Relaxed structures: PtAl with Ag on 4 of 12 Pt sites and In on 6 of 12 Al sites

The cell and atoms relaxed within their starting symmetry. The learned potential PET-MAD chose the sites of any additives.

The crystal (Ag4Al6In6Pt8), relaxed in r2SCAN:
24
Lattice="7.237 0.0265 0.0083 -3.5956 6.1365 -0.0235 0.0099 -0.0284 9.176" pbc="T T T"
Al 2.944 2.487 0.179
In 2.536 5.496 0.216
Al -1.894 4.267 0.282
Ag -0.032 6.103 1.407
In -0.1 2.026 1.576
Pt 4.437 2.657 2.222
Pt -2.817 5.601 2.261
Ag 1.809 3.943 2.431
In 5.565 0.445 3.554
In 2.365 1.355 3.649
In -0.71 4.373 3.636
In 3.736 4.177 4.555
Pt 0.053 2.101 4.96
Ag 4.39 1.541 5.835
Ag 1.203 4.779 5.785
Pt -1.616 5.946 5.927
Al -1.071 3.503 6.738
Al 6.785 0.453 6.772
Al 1.786 2.283 6.794
Pt 3.672 4.009 7.287
Al -0.01 6.074 7.886
Pt 5.311 1.794 8.545
Pt 1.308 0.622 8.725
Pt 0.569 3.717 8.683
